Relaxed structures from a DFT study of the aqueous cleavage of the Ge-O bond of Ge(OH)F2-OGe(OH)3 (a cluster model of GeO2) by HF with H3O⁺; 3 further explicit waters, its parts already together

They can include metastable forms and fragments. Learned potentials proposed many of the starting structures.

The reactants' complex (3 F, 2 Ge, 14 H and 9 O atoms, charge +1, singlet), relaxed in B3LYP-D4 in a continuum of water:
28
pbc="F F F"
O 1.894 0.216 0.316
Ge 1.166 1.249 1.607
O 0.468 2.717 0.957
O 2.347 1.76 2.8
O -0.043 0.179 2.357
Ge -1.681 -0.27 1.975
O -2.155 -0.362 0.298
F -1.971 -1.77 2.813
F -2.777 0.861 2.719
F -0.96 -2.335 -0.883
O -1.265 1.909 -1.021
O 1.068 -2.328 0.314
O 0.798 0.797 -2.084
O 0.021 -1.35 -3.143
H 2.864 0.296 0.265
H -0.2 2.532 0.25
H 2.789 1.019 3.249
H -1.727 -1.13 -0.186
H 1.409 -1.387 0.338
H -1.901 2.451 -1.514
H -1.761 1.152 -0.632
H -0.041 1.28 -1.761
H 0.072 -2.348 -0.256
H 0.91 -2.593 1.237
H 1.285 0.543 -1.25
H 0.484 -0.086 -2.557
H -0.657 -1.205 -3.822
H -0.437 -1.796 -2.389

The products' complex (3 F, 2 Ge, 14 H and 9 O atoms, charge +1, singlet), relaxed in B3LYP-D4 in a continuum of water:
28
pbc="F F F"
O 0.808 2.008 0.307
Ge -0.855 2.304 -0.239
O -0.987 1.408 -1.766
O -1.219 3.998 -0.58
O -1.862 1.668 1.084
Ge 1.854 -1.295 -1.457
O 0.092 -1.092 -1.746
F 2.926 -1.413 -2.862
F 2.137 0.532 -1.47
F 1.646 -3.104 -1.47
O -1.476 -2.256 -0.185
O -1.223 -0.807 1.911
O 2.555 -1.341 0.207
O 1.244 0.04 1.946
H 1.354 1.592 -0.408
H -1.86 1.467 -2.191
H -1.315 4.532 0.228
H -0.223 -0.153 -1.801
H -1.404 -1.732 0.698
H -1.169 -3.166 -0.022
H -2.796 1.933 1.025
H -1.599 0.082 1.672
H -0.812 -1.801 -0.869
H -1.668 -1.098 2.724
H 1.792 -0.547 1.31
H 2.658 -2.261 0.506
H 0.33 -0.389 2.034
H 1.072 0.891 1.416

An intermediate (3 F, 2 Ge, 14 H and 9 O atoms, charge +1, singlet), relaxed in B3LYP-D4 in a continuum of water:
28
pbc="F F F"
O -2.653 -0.189 -1.184
Ge -1.191 0.798 -1.371
O -1.634 2.194 -2.355
O 0.137 -0.173 -2.082
O -0.682 1.121 0.3
Ge 0.632 2.289 0.74
O 2.335 1.696 0.713
F 0.236 3.979 1.089
F 0.811 2.743 -1.033
F 0.421 1.887 2.495
O 1.641 -2.266 1.036
O -2.539 -2.276 0.58
O 2.335 -0.468 -0.74
O -0.636 -1.11 1.728
H -3.105 -0.359 -2.028
H -0.9 2.834 -2.377
H 0.206 -0.106 -3.05
H 2.631 1.452 1.606
H 2.273 -2.356 1.77
H 1.524 -3.163 0.68
H -2.711 -1.583 -0.103
H -3.344 -2.324 1.12
H 2.427 0.386 -0.192
H -0.635 -0.224 1.25
H 2.122 -1.203 -0.077
H 1.502 -0.35 -1.314
H -1.43 -1.653 1.309
H 0.225 -1.574 1.492

An intermediate (3 F, 2 Ge, 14 H and 9 O atoms, charge +1, singlet), relaxed in B3LYP-D4 in a continuum of water:
28
pbc="F F F"
O -1.049 0.326 -2.977
Ge -0.317 -0.667 -1.691
O -1.445 -1.72 -0.798
O 0.959 -1.731 -2.292
O 0.337 0.527 -0.566
Ge -0.666 1.954 0.18
O -0.562 1.153 1.85
F 0.864 2.912 0.31
F -1.618 3.376 0.77
F -2.207 1.103 -0.297
O 2.354 -0.181 0.674
O 1.49 -2.211 2.073
O -0.991 -1.299 1.804
O -0.839 2.739 -1.717
H -1.836 -0.061 -3.395
H -1.428 -2.646 -1.093
H 1.541 -1.296 -2.938
H -1.09 1.626 2.512
H 1.481 0.155 0.142
H -0.836 -0.242 1.852
H 2.649 0.532 1.268
H 2.08 -0.969 1.251
H 1.678 -3.072 1.661
H 1.818 -2.278 2.986
H -0.093 -1.72 1.957
H -1.239 -1.514 0.855
H -1.003 2.008 -2.368
H -0.032 3.197 -2.012

An intermediate (3 F, 2 Ge, 14 H and 9 O atoms, charge +1, singlet), relaxed in B3LYP-D4 in a continuum of water:
28
pbc="F F F"
O -1.036 3.005 1.119
Ge -0.559 1.933 -0.189
O 0.408 2.945 -1.253
O -1.896 1.095 -1.016
O 0.452 0.577 0.449
Ge 0.056 -0.558 1.983
O -0.688 -1.92 1.001
F -1.52 0.344 2.044
F 1.739 -1.188 1.865
F -0.212 -1.303 3.6
O -1.519 -1.468 -1.322
O 2.129 -0.26 -1.173
O 0.872 0.982 3.086
O 0.569 -1.745 -2.884
H -1.483 2.504 1.824
H 0.627 2.513 -2.096
H -2.41 1.65 -1.627
H -0.134 -2.716 1.017
H -1.165 -1.686 -0.357
H -1.726 -0.483 -1.305
H -0.745 -1.596 -1.959
H 1.195 0.203 -0.227
H 1.651 -0.842 -1.814
H 2.79 -0.824 -0.741
H 0.588 0.967 4.018
H 0.723 1.891 2.766
H 0.467 -1.353 -3.767
H 0.827 -2.669 -3.041

An intermediate (3 F, 2 Ge, 14 H and 9 O atoms, charge +1, singlet), relaxed in B3LYP-D4 in a continuum of water:
28
pbc="F F F"
O 1.074 -2.089 -2.537
Ge -0.26 -1.177 -1.845
O -1.174 -0.168 -2.989
O -1.259 -2.279 -0.894
O 0.334 0.079 -0.702
Ge -0.698 1.537 0.051
O -0.576 0.785 1.801
F 0.838 2.433 0.267
F -1.669 2.944 0.583
F -2.173 0.548 -0.258
O 2.406 -0.42 0.507
O 1.839 0.831 2.868
O -1.144 -1.706 1.84
O -0.822 2.22 -1.827
H 1.611 -1.568 -3.16
H -1.079 -0.429 -3.921
H -1.237 -3.2 -1.206
H -0.832 -0.216 1.836
H 1.265 -0.16 -0.16
H 0.325 0.871 2.24
H 2.309 -0.021 1.409
H 2.499 -1.377 0.645
H 1.923 0.351 3.709
H 2.259 1.695 3.016
H -2.005 -1.887 2.249
H -1.235 -1.99 0.901
H -1.015 1.489 -2.478
H -1.503 2.907 -1.945
